Relaxed structures: KSrBr3

One point defect at a time was put into KSrBr3: Br vacancy; Sr vacancy. The perfect cell has 30 atoms. Its lattice was held, and the atoms relaxed.

A neutral Br vacancy in KSrBr3 (R-3), 30-atom cell, spin-polarized, relaxed in HSE06:
29
Lattice="-3.9889 6.909 0 3.9889 6.909 0 0 0 -21.871" pbc="T T T"
Sr -0.013 4.607 -21.631
Br -1.044 7.059 -20.139
Br 2.356 9.416 -20.124
Br -1.368 11.173 -20.137
K 3.954 6.909 -18.702
K -0.032 9.222 -17.677
Br 0.977 2.156 -16.27
Br -2.723 4.972 -16.234
Br 1.541 6.716 -16.246
Sr -0.083 4.581 -14.768
Sr 3.905 6.971 -14.279
Br 2.315 4.79 -12.828
Br -1.439 6.497 -12.775
K 0.134 9.209 -11.606
K 0.059 4.612 -10.361
Br 1.441 7.295 -9.091
Br -2.302 8.978 -9.092
Br 1.047 11.361 -9.072
Sr -3.932 6.908 -7.562
Sr 0.045 9.21 -7.114
Br -1.564 7.1 -5.602
Br 2.682 8.874 -5.611
Br -0.995 11.662 -5.617
K 0.029 4.604 -4.161
K -3.978 6.907 -3.151
Br 1.347 2.643 -1.721
Br -2.376 4.404 -1.731
Br 1.029 6.759 -1.716
Sr -0.008 9.211 -0.219

A neutral Br vacancy in KSrBr3 (R-3), 30-atom cell, spin-polarized, relaxed in PBEsol:
29
Lattice="-3.9386 6.8219 0 3.9386 6.8219 0 0 0 -21.3552" pbc="T T T"
Sr -0.015 4.55 -21.108
Br -1.023 6.98 -19.637
Br 2.309 9.31 -19.615
Br -1.355 11.016 -19.632
K 3.898 6.823 -18.273
K -0.038 9.102 -17.231
Br 0.948 2.117 -15.892
Br -2.698 4.925 -15.862
Br 1.535 6.619 -15.879
Sr -0.09 4.528 -14.422
Sr 3.852 6.875 -13.916
Br 2.268 4.726 -12.497
Br -1.423 6.4 -12.436
K 0.15 9.094 -11.371
K 0.06 4.55 -10.077
Br 1.434 7.225 -8.915
Br -2.244 8.844 -8.927
Br 1.013 11.214 -8.898
Sr -3.875 6.826 -7.402
Sr 0.049 9.097 -6.946
Br 2.656 8.755 -5.466
Br -0.968 11.528 -5.471
Br -1.554 7.025 -5.446
K 0.034 4.551 -4.083
K -3.925 6.821 -3.063
Br 1.329 2.626 -1.702
Br -2.332 4.339 -1.719
Br 1.007 6.667 -1.695
Sr -0.008 9.097 -0.222

A neutral Br vacancy in KSrBr3 (R-3), 30-atom cell, spin-polarized, relaxed in r2SCAN:
29
Lattice="-3.9767 6.8879 0 3.9767 6.8879 0 0 0 -21.5738" pbc="T T T"
Sr -0.013 4.595 -21.329
Br -1.05 7.04 -19.841
Br 2.352 9.385 -19.821
Br -1.361 11.144 -19.838
K 3.939 6.888 -18.441
K -0.03 9.193 -17.43
Br 0.98 2.149 -16.073
Br -2.727 4.961 -16.026
Br 1.531 6.687 -16.047
Sr -0.093 4.559 -14.566
Sr 3.883 6.966 -14.066
Br 2.31 4.766 -12.63
Br -1.433 6.483 -12.57
K 0.151 9.18 -11.466
K 0.058 4.592 -10.212
Br 1.435 7.267 -8.994
Br -2.287 8.945 -9.006
Br 1.042 11.326 -8.978
Sr -3.917 6.889 -7.468
Sr 0.044 9.182 -7.013
Br -1.558 7.077 -5.499
Br 2.679 8.856 -5.518
Br -1 11.63 -5.524
K 0.031 4.592 -4.104
K -3.964 6.885 -3.109
Br 1.343 2.631 -1.718
Br -2.369 4.391 -1.736
Br 1.031 6.739 -1.715
Sr -0.006 9.184 -0.219

A neutral Sr vacancy in KSrBr3 (R-3), 30-atom cell, relaxed in HSE06:
29
Lattice="-3.9889 6.909 0 3.9889 6.909 0 0 0 -21.871" pbc="T T T"
Sr -0.155 4.459 -21.64
Br -1.496 11.04 -20.171
Br -1.128 6.917 -20.126
Br 2.191 9.305 -20.113
K 3.834 6.789 -18.855
K -0.202 9.1 -17.801
Br 0.842 2.038 -16.335
Br 1.384 6.636 -16.337
Br 1.105 11.692 -16.297
Sr -0.203 4.496 -14.877
Sr 3.753 6.806 -14.418
Br -1.625 6.418 -12.932
Br -1.044 2.366 -12.816
Br 2.097 4.796 -12.839
K -0.144 9.117 -11.988
K -0.41 4.712 -10.368
Br 0.542 7.526 -9.359
Br 0.335 11.409 -9.308
Br -2.402 5.746 -7.427
Sr 0.387 9.278 -6.979
Br -0.988 1.867 -5.84
Br -1.245 6.926 -5.557
Br -1.058 10.981 -5.093
K -0.021 4.238 -3.996
K 3.817 6.696 -3.422
Br 0.917 6.593 -1.732
Br 1.463 11.222 -1.697
Br 1.092 2.283 -1.55
Sr -0.141 9.061 -0.277

A neutral Sr vacancy in KSrBr3 (R-3), 30-atom cell, relaxed in PBEsol:
29
Lattice="-3.9386 6.8219 0 3.9386 6.8219 0 0 0 -21.3552" pbc="T T T"
Sr -0.159 4.423 -21.123
Br -1.479 10.896 -19.682
Br -1.11 6.863 -19.647
Br 2.14 9.202 -19.635
K 3.783 6.714 -18.429
K -0.195 8.984 -17.368
Br 1.381 6.541 -15.952
Br 0.834 1.991 -15.95
Br 1.103 11.551 -15.926
Sr -0.192 4.424 -14.508
Sr 3.715 6.702 -14.047
Br -1.613 6.271 -12.558
Br -0.99 2.322 -12.456
Br 2.061 4.739 -12.47
K -0.138 8.97 -11.773
K -0.389 4.592 -10.034
Br 0.512 7.427 -9.156
Br 0.257 11.259 -9.145
Br -2.405 5.663 -7.272
Sr 0.402 9.199 -6.827
Br -0.891 1.86 -5.822
Br -1.233 6.89 -5.411
Br -1.005 10.775 -4.848
K -0.044 4.204 -3.932
K 3.774 6.648 -3.386
Br 0.901 6.518 -1.733
Br 1.444 11.128 -1.677
Br 1.036 2.257 -1.522
Sr -0.15 8.97 -0.313

A neutral Sr vacancy in KSrBr3 (R-3), 30-atom cell, relaxed in r2SCAN:
29
Lattice="-3.9767 6.8879 0 3.9767 6.8879 0 0 0 -21.5738" pbc="T T T"
Sr -0.156 4.46 -21.348
Br -1.492 11.019 -19.882
Br -1.134 6.91 -19.842
Br 2.182 9.282 -19.828
K 3.82 6.777 -18.583
K -0.201 9.075 -17.557
Br 0.857 2.027 -16.109
Br 1.375 6.623 -16.116
Br 1.101 11.651 -16.087
Sr -0.204 4.478 -14.653
Sr 3.743 6.776 -14.194
Br -1.637 6.358 -12.682
Br -1.033 2.346 -12.59
Br 2.083 4.784 -12.607
K -0.152 9.069 -11.847
K -0.391 4.633 -10.14
Br 0.595 7.472 -9.245
Br 0.268 11.379 -9.247
Br -2.418 5.714 -7.357
Sr 0.39 9.266 -6.903
Br -0.924 1.885 -5.856
Br -1.235 6.919 -5.466
Br -1.054 10.929 -4.978
K -0.042 4.238 -3.953
K 3.823 6.703 -3.432
Br 0.933 6.585 -1.75
Br 1.447 11.231 -1.699
Br 1.063 2.263 -1.547
Sr -0.145 9.047 -0.299
